Relaxed structures from a DFT study of a Ge dangling bond (backed by two O and one Ge) near the interface of GeO2 on Ge(001) (model 2)

They can include metastable forms and reference structures, such as a clean host or a free molecule. Learned potentials proposed many of the starting structures, and made any amorphous part.

A reaction's end (Ge124H5O64, charge +1), relaxed in r2SCAN:
193
Lattice="11.3532 0 0 0 11.3532 0 -0.3471 0.6245 28.2975" pbc="T T T"
O 11.093 2.526 0.05
Ge 4.546 4.337 0.098
O 6.212 8.195 0.116
Ge 7.619 1.676 0.167
O 0.635 8.379 0.164
O 3.952 9.775 0.319
O 9.843 10.177 0.866
O 9.518 4.502 1.019
Ge 5.188 8.966 1.324
Ge 2.878 5.687 1.446
Ge 5.845 2.842 1.535
Ge 11.047 9.021 1.529
Ge 8.375 5.723 1.626
Ge 8.687 11.349 1.612
Ge 2.224 0.759 1.726
Ge 0.355 2.445 1.723
Ge 4.105 7.286 2.836
Ge 9.784 7.32 2.837
Ge 6.885 10.158 2.799
Ge 4.168 1.652 2.934
Ge 1.341 4.403 2.851
Ge 1.274 10.233 2.986
Ge 9.901 1.512 3.102
Ge 6.951 4.394 3.066
Ge 11.233 5.865 4.229
Ge 5.553 0.19 4.325
Ge 2.7 8.704 4.287
Ge 8.299 8.694 4.253
Ge 8.441 3.003 4.402
Ge 2.782 3.104 4.366
Ge 5.529 5.918 4.35
Ge 11.247 0.138 4.551
Ge 9.868 4.46 5.749
Ge 1.271 7.282 5.711
Ge 4.142 10.107 5.737
Ge 1.369 1.641 5.795
Ge 6.964 1.603 5.774
Ge 4.131 4.511 5.808
Ge 6.982 7.295 5.767
Ge 9.724 10.066 5.783
Ge 2.754 0.194 7.178
Ge 8.368 0.182 7.195
Ge -0.073 3.051 7.19
Ge 5.562 3.058 7.177
Ge 2.688 5.905 7.192
Ge 8.421 5.867 7.155
Ge 5.558 8.712 7.18
Ge 11.185 8.664 7.161
Ge 1.272 10.133 8.54
Ge 4.149 1.628 8.603
Ge 9.818 1.622 8.579
Ge 1.308 4.465 8.637
Ge 6.989 4.472 8.587
Ge 4.135 7.3 8.603
Ge 9.816 7.252 8.626
Ge 6.967 10.135 8.622
Ge 5.573 0.237 10.018
Ge 2.734 3.039 10.043
Ge 8.414 3.066 9.993
Ge 5.56 5.868 10.024
Ge 2.695 8.738 9.959
Ge 8.379 8.68 10.012
Ge -0.121 11.548 9.996
Ge -0.115 5.857 10.063
Ge 1.283 1.617 11.441
Ge 6.982 1.692 11.422
Ge 1.333 7.314 11.413
Ge 9.816 10.095 11.403
Ge 4.121 10.152 11.358
Ge 9.801 4.446 11.48
Ge 4.159 4.454 11.483
Ge 6.958 7.293 11.471
Ge 8.363 11.54 12.737
Ge -0.102 8.685 12.836
Ge 5.468 8.726 12.809
Ge 2.751 11.548 12.8
Ge -0.124 3.028 12.895
Ge 5.602 3.081 12.944
Ge 2.756 5.934 12.855
Ge 8.39 5.885 12.909
Ge 6.862 10.225 14.139
Ge 9.751 1.514 14.205
Ge 1.301 4.551 14.238
Ge 1.405 10.05 14.194
Ge 4.136 1.589 14.261
Ge 9.891 7.266 14.323
Ge 6.998 4.53 14.439
Ge 4.136 7.342 14.364
Ge 8.213 8.688 15.415
Ge 2.794 3.162 15.523
Ge 0.038 11.547 15.477
Ge 8.399 2.943 15.653
Ge 5.441 11.445 15.745
Ge -0.122 5.822 15.829
Ge 5.89 6.357 15.823
Ge 2.665 8.674 15.818
O 7.095 7.605 16.251
H 3.683 3.997 16.455
Ge 1.257 1.821 16.759
O 8.841 9.708 16.829
Ge 6.942 1.557 16.994
Ge 10.107 3.972 17.019
Ge 1.106 7.368 17.312
Ge 3.999 10.072 17.313
Ge 10.647 10.104 17.305
O 0.049 2.876 17.543
O 5.301 6.177 17.492
O -0.073 8.595 17.9
Ge 8.246 11.133 18.031
Ge 2.613 0.571 18.334
O 6.215 2.494 18.316
O 9.256 4.252 18.533
O 4.516 8.857 18.528
O 9.923 11.089 18.597
O 1.748 6.615 18.784
Ge 5.3 7.317 18.844
O 3.432 2.064 18.901
O 7.073 10.373 19.039
O 1.47 11.13 19.424
Ge 5.025 2.254 19.585
O 6.798 7.724 19.675
O 4.424 6.323 20.002
Ge 9.953 4.182 20.133
O 10.872 5.673 20.301
Ge 1.263 5.867 20.309
O 5.223 0.712 20.369
H 8.859 1.122 20.379
H 8.174 1.419 20.391
O 10.979 2.793 20.436
Ge 7.248 9.259 20.385
O 1.994 4.265 20.531
O 5.225 3.55 20.706
O 8.884 9.176 20.935
Ge 1.167 11.281 21.147
O 8.583 3.923 21.161
Ge 5.091 5.214 21.182
Ge 1.07 3.031 21.399
O 10.827 11.078 21.431
O 1.855 1.487 21.582
O 1.665 6.833 21.707
O 6.342 9.943 21.717
O 6.613 5.798 21.79
O 2.018 9.96 21.864
Ge 5.671 11.54 21.965
Ge 9.76 9.971 22.244
O 4.048 8.215 22.445
Ge 7.942 4.888 22.453
O 3.966 5.287 22.51
O 6.504 1.516 22.701
Ge 3.074 6.763 22.746
O 9.261 5.913 22.934
Ge 3.357 9.751 22.94
O 0.583 3.618 22.965
O 4.332 11.183 23.015
O 10.394 8.606 23.12
O 8.771 10.976 23.282
O 7.43 3.934 23.807
Ge 9.36 7.39 23.847
O 7.704 7.979 23.982
Ge 6.729 2.396 24.197
O 0.618 11.057 24.161
H 1.238 10.327 24.356
O 2.736 6.774 24.466
Ge 0.933 3.292 24.644
O 2.775 9.56 24.592
O 2.58 2.713 24.755
Ge 8.479 11.238 24.991
O 7.879 1.52 25.173
O 5.352 2.812 25.172
O 10.244 7.117 25.311
O -0.115 2.116 25.402
O 0.677 4.828 25.392
Ge 3.344 8.109 25.432
O 5.092 8.238 25.359
Ge 6.815 8.518 25.401
O 7.162 10.23 25.568
Ge 0.133 11.757 25.685
Ge 3.817 2.743 25.979
O 9.878 11.118 26.038
Ge 10.75 5.7 26.179
O 9.34 4.711 26.51
O 7.508 7.554 26.683
O 1.286 11.324 26.932
O 3.846 1.296 26.974
O 3.481 4.131 27
O 2.557 8.059 26.966
H 6.596 1.796 27.205
O 5.287 6.135 27.634
O 0.122 6.339 27.625
Ge 9.143 3.874 28.045
Ge 2.662 11.777 27.958
Ge 6.584 7.229 28.138
Ge 1.276 7.577 28.103

A reaction's end (Ge124H5O64, charge +1), relaxed in HSE06:
193
Lattice="11.3532 0 0 0 11.3532 0 -0.3471 0.6245 28.2975" pbc="T T T"
O 11.125 2.535 0.094
Ge 4.596 4.348 0.111
O 6.215 8.189 0.137
Ge 7.662 1.694 0.197
O 0.693 8.408 0.205
O 3.986 9.804 0.37
O 9.867 10.18 0.896
O 9.553 4.532 1.033
Ge 2.92 5.727 1.406
Ge 5.221 8.976 1.354
Ge 5.874 2.847 1.556
Ge 8.409 5.743 1.646
Ge 11.078 9.034 1.551
Ge 8.72 11.357 1.636
Ge 2.245 0.764 1.771
Ge 0.388 2.457 1.761
Ge 1.384 4.435 2.837
Ge 6.916 10.167 2.82
Ge 4.127 7.298 2.852
Ge 9.817 7.334 2.859
Ge 4.2 1.658 2.957
Ge 1.289 10.238 3.023
Ge 9.929 1.518 3.13
Ge 6.979 4.407 3.079
Ge 11.267 5.87 4.239
Ge 5.58 0.192 4.348
Ge 2.72 8.705 4.309
Ge 8.325 8.7 4.272
Ge 8.461 3.008 4.42
Ge 2.811 3.123 4.367
Ge 5.548 5.923 4.363
Ge 11.267 0.144 4.584
Ge 1.294 7.28 5.732
Ge 6.991 1.602 5.795
Ge 1.399 1.654 5.802
Ge 4.157 4.515 5.824
Ge 9.898 4.461 5.758
Ge 7.005 7.295 5.779
Ge 4.166 10.104 5.754
Ge 9.742 10.063 5.806
Ge 2.776 0.194 7.188
Ge 8.388 0.173 7.219
Ge -0.051 3.048 7.203
Ge 5.581 3.052 7.192
Ge 2.708 5.9 7.21
Ge 8.443 5.861 7.163
Ge 5.579 8.704 7.195
Ge 11.205 8.661 7.179
Ge 4.169 1.621 8.618
Ge 9.85 1.605 8.593
Ge 7.014 4.46 8.598
Ge 9.832 7.246 8.636
Ge 4.157 7.291 8.618
Ge 1.294 10.129 8.552
Ge 6.979 10.124 8.643
Ge 1.326 4.458 8.655
Ge 5.579 0.222 10.038
Ge 8.43 3.034 9.996
Ge 5.578 5.852 10.034
Ge 2.714 8.729 9.97
Ge 8.393 8.666 10.027
Ge -0.09 11.537 10.023
Ge 2.749 3.024 10.058
Ge -0.104 5.849 10.072
Ge 7 1.662 11.437
Ge 1.348 7.303 11.419
Ge 4.121 10.143 11.385
Ge 9.836 10.078 11.412
Ge 1.32 1.603 11.479
Ge 4.177 4.433 11.493
Ge 9.816 4.415 11.469
Ge 6.967 7.274 11.48
Ge -0.09 8.665 12.843
Ge 5.479 8.718 12.816
Ge 8.376 11.504 12.755
Ge -0.109 3.019 12.903
Ge 5.607 3.038 12.95
Ge 8.39 5.826 12.886
Ge 2.765 5.912 12.855
Ge 2.775 11.533 12.868
Ge 9.771 1.501 14.198
Ge 1.378 10.048 14.238
Ge 6.907 10.157 14.166
Ge 4.212 1.54 14.34
Ge 1.33 4.525 14.255
Ge 9.893 7.197 14.264
Ge 6.992 4.481 14.428
Ge 4.129 7.332 14.351
Ge 8.247 8.576 15.398
Ge 2.821 3.127 15.55
Ge 0.001 11.549 15.535
Ge 8.416 2.913 15.644
Ge -0.107 5.827 15.81
Ge 5.867 6.301 15.78
Ge 2.666 8.667 15.824
Ge 5.592 11.417 15.826
O 7.124 7.47 16.192
H 3.667 3.978 16.508
Ge 1.262 1.813 16.805
O 8.833 9.511 16.78
Ge 10.127 3.97 16.982
Ge 7.002 1.612 17.128
Ge 10.427 10.053 17.217
Ge 1.054 7.419 17.307
Ge 4.035 10.077 17.281
O 5.231 6.177 17.439
O 0.051 2.88 17.567
O -0.042 8.706 17.899
O 5.89 2.715 18.02
Ge 2.624 0.532 18.368
O 9.213 4.224 18.469
O 4.547 8.875 18.513
O 9.885 11.102 18.651
O 1.639 6.599 18.767
Ge 5.257 7.298 18.787
Ge 8.115 0.438 18.962
O 7.227 10.287 18.956
O 3.405 1.88 19.237
Ge 5.042 2.374 19.506
H 10.307 10.948 19.541
O 1.507 11.061 19.461
O 6.755 7.659 19.634
O 4.376 6.334 19.957
Ge 9.818 4.221 20.096
O 5.845 0.964 20.183
H 8.483 1.032 20.316
O 10.745 5.693 20.277
Ge 1.134 5.866 20.278
Ge 7.227 9.189 20.302
O 10.781 2.821 20.525
O 1.812 4.247 20.52
O 5.172 3.62 20.685
O 8.826 9.06 20.945
O 8.383 4.006 21.038
Ge 1.105 11.241 21.145
Ge 5.007 5.271 21.184
O 10.732 10.905 21.176
Ge 0.907 3.038 21.432
O 1.616 1.469 21.647
O 6.347 9.957 21.619
O 1.543 6.843 21.659
Ge 5.709 11.569 21.761
O 6.489 5.835 21.89
O 1.766 9.901 21.998
Ge 9.72 9.88 22.207
O 3.961 8.245 22.273
O 4.082 11.274 22.277
Ge 7.841 4.889 22.429
O 3.833 5.346 22.464
Ge 2.962 6.833 22.669
Ge 3.321 9.794 22.75
O 6.409 1.334 22.853
O 9.197 5.858 22.907
O 0.543 3.629 23.02
O 10.381 8.543 23.079
O 8.872 10.979 23.256
O 7.391 3.861 23.74
Ge 9.36 7.325 23.818
O 7.727 7.946 23.982
Ge 6.71 2.35 24.225
O 0.656 11.064 24.208
O 2.645 6.991 24.375
H 1.409 10.472 24.367
O 3.065 9.77 24.491
Ge 0.947 3.282 24.68
O 2.596 2.719 24.782
Ge 8.505 11.228 24.959
O 7.914 1.506 25.154
O 5.364 2.785 25.216
O 10.262 7.059 25.257
Ge 3.386 8.248 25.348
O 5.131 8.152 25.337
O -0.087 2.108 25.446
O 0.729 4.811 25.444
Ge 6.84 8.501 25.387
O 7.175 10.217 25.483
Ge 0.148 11.751 25.723
Ge 3.824 2.749 26.012
O 9.889 11.101 26.015
Ge 10.8 5.705 26.191
O 9.401 4.721 26.55
O 7.538 7.6 26.7
O 2.529 8.23 26.846
O 3.832 1.312 27.009
O 3.529 4.146 27.015
O 1.303 11.338 26.965
H 6.657 1.823 27.221
O 0.179 6.425 27.585
O 5.366 6.119 27.663
Ge 1.345 7.653 28.045
Ge 2.673 11.781 28.002
Ge 9.189 3.892 28.084
Ge 6.625 7.25 28.154

A reaction's end (Ge124H5O64, charge +1), relaxed in HSE06:
193
Lattice="11.3532 0 0 0 11.3532 0 -0.3471 0.6245 28.2975" pbc="T T T"
O 11.104 2.524 0.086
Ge 4.567 4.332 0.115
Ge 7.639 1.682 0.189
O 6.235 8.191 0.161
O 0.647 8.356 0.199
O 3.98 9.799 0.351
O 9.843 10.164 0.896
O 9.528 4.509 1.039
Ge 5.202 8.97 1.347
Ge 2.89 5.685 1.443
Ge 11.054 9.017 1.544
Ge 5.86 2.84 1.555
Ge 8.39 5.728 1.642
Ge 8.696 11.344 1.628
Ge 2.239 0.759 1.75
Ge 0.37 2.441 1.751
Ge 4.108 7.288 2.845
Ge 6.892 10.161 2.817
Ge 1.356 4.406 2.86
Ge 9.794 7.323 2.856
Ge 4.182 1.655 2.952
Ge 1.279 10.231 3
Ge 9.91 1.507 3.119
Ge 6.962 4.4 3.08
Ge 11.246 5.865 4.239
Ge 5.562 0.192 4.342
Ge 2.706 8.703 4.297
Ge 8.307 8.698 4.266
Ge 8.45 3.003 4.412
Ge 2.795 3.107 4.375
Ge 5.534 5.922 4.358
Ge 11.257 0.136 4.566
Ge 1.279 7.281 5.72
Ge 4.15 10.104 5.744
Ge 1.381 1.642 5.799
Ge 6.974 1.604 5.784
Ge 4.142 4.514 5.816
Ge 9.88 4.459 5.755
Ge 6.989 7.295 5.774
Ge 9.73 10.064 5.794
Ge 2.763 0.192 7.182
Ge 8.377 0.182 7.203
Ge -0.063 3.05 7.194
Ge 5.57 3.058 7.183
Ge 2.697 5.905 7.198
Ge 8.43 5.866 7.157
Ge 5.566 8.711 7.186
Ge 11.192 8.662 7.167
Ge 1.279 10.132 8.54
Ge 4.157 1.627 8.604
Ge 9.827 1.622 8.581
Ge 1.317 4.463 8.64
Ge 6.998 4.471 8.588
Ge 9.824 7.25 8.629
Ge 4.144 7.299 8.606
Ge 6.974 10.134 8.625
Ge 5.581 0.236 10.018
Ge 2.741 3.035 10.043
Ge 8.422 3.065 9.992
Ge 5.567 5.865 10.023
Ge 2.702 8.736 9.957
Ge 8.385 8.677 10.012
Ge -0.114 11.546 9.995
Ge -0.107 5.855 10.062
Ge 1.29 1.614 11.438
Ge 6.988 1.692 11.42
Ge 1.342 7.311 11.409
Ge 4.127 10.15 11.353
Ge 9.823 10.092 11.399
Ge 4.167 4.45 11.479
Ge 9.809 4.444 11.477
Ge 6.963 7.289 11.468
Ge 8.368 11.536 12.73
Ge 2.765 5.928 12.85
Ge -0.095 8.682 12.826
Ge 5.469 8.721 12.803
Ge 2.758 11.545 12.795
Ge -0.118 3.025 12.888
Ge 5.606 3.077 12.94
Ge 8.395 5.881 12.902
Ge 6.863 10.221 14.128
Ge 9.758 1.512 14.194
Ge 1.309 4.545 14.229
Ge 1.413 10.044 14.182
Ge 4.139 1.586 14.256
Ge 9.898 7.265 14.307
Ge 7.002 4.525 14.43
Ge 4.142 7.335 14.36
Ge 8.217 8.682 15.398
Ge 2.797 3.156 15.523
Ge 0.045 11.545 15.46
Ge 8.404 2.938 15.641
Ge 5.443 11.441 15.732
Ge -0.118 5.817 15.807
Ge 5.902 6.348 15.811
Ge 2.66 8.662 15.807
O 7.119 7.581 16.219
H 3.687 3.993 16.454
Ge 1.254 1.816 16.756
O 8.838 9.718 16.801
Ge 6.945 1.551 16.983
Ge 10.112 3.975 17.001
Ge 1.093 7.363 17.3
Ge 3.996 10.068 17.289
Ge 10.637 10.101 17.273
O 0.043 2.872 17.519
O 5.329 6.177 17.479
O -0.085 8.594 17.855
Ge 8.248 11.125 18.015
Ge 2.612 0.558 18.324
O 6.21 2.489 18.291
O 9.272 4.3 18.504
O 4.545 8.85 18.477
O 9.925 11.091 18.559
O 1.703 6.607 18.776
Ge 5.313 7.315 18.826
O 3.445 2.036 18.883
O 7.096 10.359 19.031
O 1.496 11.102 19.422
Ge 5.03 2.258 19.563
O 6.795 7.726 19.672
O 4.434 6.329 19.977
Ge 9.919 4.218 20.119
H 8.889 1.151 20.349
O 10.84 5.695 20.32
Ge 1.226 5.881 20.31
O 5.261 0.732 20.357
H 8.194 1.426 20.358
O 10.93 2.829 20.442
Ge 7.254 9.255 20.378
O 1.935 4.278 20.54
O 5.199 3.566 20.667
O 8.881 9.177 20.94
O 8.531 3.966 21.115
Ge 1.157 11.274 21.131
Ge 5.067 5.219 21.166
Ge 1.023 3.036 21.398
O 10.827 11.059 21.438
O 1.808 1.495 21.541
O 1.654 6.849 21.692
O 6.347 9.951 21.696
O 6.571 5.785 21.817
O 2.004 9.974 21.878
Ge 5.677 11.541 21.948
Ge 9.76 9.957 22.248
Ge 7.915 4.885 22.446
O 4.027 8.223 22.436
O 3.929 5.299 22.475
O 6.507 1.493 22.712
Ge 3.055 6.776 22.733
O 9.229 5.905 22.928
Ge 3.351 9.758 22.929
O 0.56 3.575 22.98
O 4.324 11.185 22.97
O 10.373 8.582 23.112
O 8.793 10.954 23.304
O 7.44 3.906 23.79
Ge 9.346 7.372 23.843
O 7.698 7.957 24.001
Ge 6.732 2.38 24.197
O 0.638 11.036 24.218
H 1.293 10.341 24.412
O 2.738 6.794 24.451
O 2.807 9.57 24.589
Ge 0.935 3.28 24.653
O 2.588 2.739 24.766
Ge 8.485 11.227 25.003
O 7.869 1.499 25.172
O 5.352 2.788 25.163
O 10.224 7.088 25.302
O -0.084 2.104 25.434
O 0.663 4.819 25.381
Ge 3.35 8.114 25.426
O 5.095 8.224 25.378
Ge 6.816 8.506 25.412
O 7.176 10.21 25.568
Ge 0.139 11.748 25.722
Ge 3.826 2.746 25.982
O 9.877 11.125 26.05
Ge 10.753 5.693 26.179
O 9.359 4.702 26.543
O 7.505 7.56 26.701
O 2.549 8.068 26.95
O 3.827 1.304 26.976
O 3.526 4.129 27.01
O 1.281 11.335 26.981
H 6.622 1.815 27.218
O 0.141 6.345 27.604
O 5.31 6.136 27.682
Ge 2.674 11.78 27.979
Ge 9.166 3.878 28.079
Ge 1.288 7.574 28.096
Ge 6.601 7.235 28.16
